Relaxed point defects in YSb3Te6 (R3m)

Each is one defect in a periodic cell, named by the atoms that it adds and removes. Nearby atoms may have rearranged, and its site needn't be the most stable one. Unless it was free, the lattice is the bulk crystal's, which may come from another functional.

Sb in place of one Te atom (Sb49Te95Y16, charge -1), relaxed in r2SCAN+rVV10:
160
Lattice="-17.212 0 0 -8.606 -14.906 0 -8.606 4.9687 20.6431" pbc="T T T"
Te -23.664 -11.17 0.046
Te -10.756 -11.17 0.047
Te -19.369 -3.732 0.046
Te -15.052 -3.731 0.046
Te -17.209 0.001 0.04
Te -12.899 -0.004 0.046
Te -4.31 -0.005 0.046
Te -19.358 -11.177 0.056
Te -15.062 -11.177 0.056
Te -21.506 -7.457 0.069
Te -17.209 -7.458 0.055
Te -12.913 -7.457 0.068
Te -8.603 -7.455 0.053
Te -10.757 -3.725 0.053
Te -6.451 -3.726 0.054
Te -8.606 0.009 0.07
Y -23.661 -13.663 1.693
Y -19.374 -13.657 1.713
Y -15.052 -13.658 1.712
Y -10.76 -13.665 1.691
Y -21.512 -9.952 1.713
Y -12.913 -9.951 1.713
Y -17.212 -9.94 1.718
Y -8.606 -9.945 1.696
Y -19.35 -6.211 1.712
Y -15.071 -6.211 1.713
Y -10.757 -6.213 1.699
Y -6.454 -6.213 1.699
Y -17.211 -2.49 1.691
Y -12.913 -2.485 1.696
Y -8.606 -2.487 1.699
Y -4.299 -2.485 1.696
Te -21.539 -12.436 3.648
Te -12.876 -12.437 3.643
Te -17.206 -4.934 3.645
Te -25.814 -12.423 3.661
Te -17.208 -12.425 3.671
Te -23.664 -8.694 3.665
Te -19.361 -8.693 3.671
Te -15.053 -8.693 3.67
Te -10.751 -8.694 3.665
Te -21.51 -4.967 3.665
Te -12.902 -4.966 3.665
Te -8.6 -4.967 3.659
Te -19.357 -1.241 3.661
Te -15.057 -1.241 3.661
Te -10.753 -1.243 3.666
Te -6.449 -1.243 3.666
Sb -23.647 -11.187 5.723
Sb -10.786 -11.189 5.723
Sb -21.507 -7.469 5.74
Sb -12.931 -7.468 5.74
Sb -8.612 -7.461 5.744
Sb -19.352 -3.753 5.723
Sb -15.082 -3.753 5.724
Sb -10.764 -3.729 5.744
Sb -6.455 -3.729 5.743
Sb -17.216 -0.005 5.724
Sb -12.904 0.022 5.722
Sb -8.609 0.013 5.742
Sb -4.314 0.02 5.721
Sb -19.26 -11.124 5.865
Sb -15.169 -11.127 5.863
Sb -17.219 -7.578 5.864
Te -25.828 -9.944 7.371
Te -21.525 -9.935 7.397
Te -12.921 -9.934 7.397
Te -23.673 -6.218 7.384
Te -19.382 -6.227 7.401
Te -15.063 -6.224 7.399
Te -10.771 -6.218 7.384
Te -21.52 -2.488 7.371
Te -17.222 -2.495 7.376
Te -12.921 -2.487 7.369
Te -8.614 -2.486 7.385
Te -19.374 1.239 7.378
Te -15.068 1.238 7.376
Te -10.758 1.233 7.4
Te -6.472 1.235 7.4
Sb -17.22 -9.944 7.599
Te -25.808 -12.418 10.308
Te -21.505 -12.418 10.307
Te -12.898 -12.417 10.308
Te -27.955 -8.688 10.31
Te -23.661 -8.688 10.309
Te -19.361 -8.687 10.303
Te -15.043 -8.685 10.304
Te -25.807 -4.964 10.31
Te -21.51 -4.962 10.31
Te -17.201 -4.963 10.307
Te -12.894 -4.962 10.31
Te -23.657 -1.246 10.312
Te -19.352 -1.239 10.307
Te -15.05 -1.239 10.307
Te -10.747 -1.246 10.312
Te -8.598 2.477 10.303
Sb -27.964 -11.178 12.016
Sb -23.664 -11.179 12.015
Sb -19.362 -11.18 12.013
Sb -15.058 -11.18 12.012
Sb -25.815 -7.453 12.016
Sb -17.21 -7.451 12.012
Sb -12.902 -7.451 12.016
Sb -21.517 -7.449 12.015
Sb -23.663 -3.729 12.018
Sb -19.362 -3.726 12.015
Sb -15.055 -3.726 12.016
Sb -10.753 -3.729 12.017
Sb -21.511 -0.002 12.014
Sb -17.208 -0.001 12.016
Sb -12.905 -0.002 12.015
Sb -8.602 -0.008 12.016
Te -30.123 -9.94 13.942
Te -25.816 -9.942 13.945
Te -21.511 -9.94 13.943
Te -17.211 -9.938 13.94
Te -27.968 -6.214 13.949
Te -23.665 -6.215 13.949
Te -19.36 -6.214 13.943
Te -15.062 -6.214 13.942
Te -25.817 -2.487 13.95
Te -21.511 -2.485 13.945
Te -17.21 -2.486 13.945
Te -12.909 -2.485 13.945
Te -23.665 1.244 13.942
Te -19.362 1.241 13.944
Te -15.057 1.241 13.944
Te -10.756 1.243 13.942
Sb -27.968 -8.699 15.954
Sb -23.664 -8.699 15.956
Sb -19.359 -8.699 15.958
Sb -15.061 -8.699 15.959
Sb -25.814 -4.971 15.951
Sb -21.513 -4.973 15.954
Sb -17.211 -4.971 15.955
Sb -12.907 -4.973 15.954
Sb -23.665 -1.244 15.953
Sb -19.362 -1.245 15.954
Sb -15.058 -1.245 15.954
Sb -10.755 -1.244 15.955
Sb -21.514 2.482 15.956
Sb -17.209 2.48 15.954
Sb -12.906 2.481 15.955
Sb -8.606 2.485 15.959
Te -30.129 -7.46 17.627
Te -25.825 -7.46 17.625
Te -21.52 -7.46 17.628
Te -17.22 -7.455 17.63
Te -27.978 -3.732 17.624
Te -23.67 -3.73 17.626
Te -19.372 -3.732 17.628
Te -15.067 -3.731 17.627
Te -25.825 -0.004 17.628
Te -21.523 -0.005 17.628
Te -17.219 -0.007 17.626
Te -12.916 -0.005 17.629
Te -23.673 3.721 17.63
Te -19.37 3.721 17.628
Te -15.067 3.72 17.628
Te -10.767 3.721 17.631
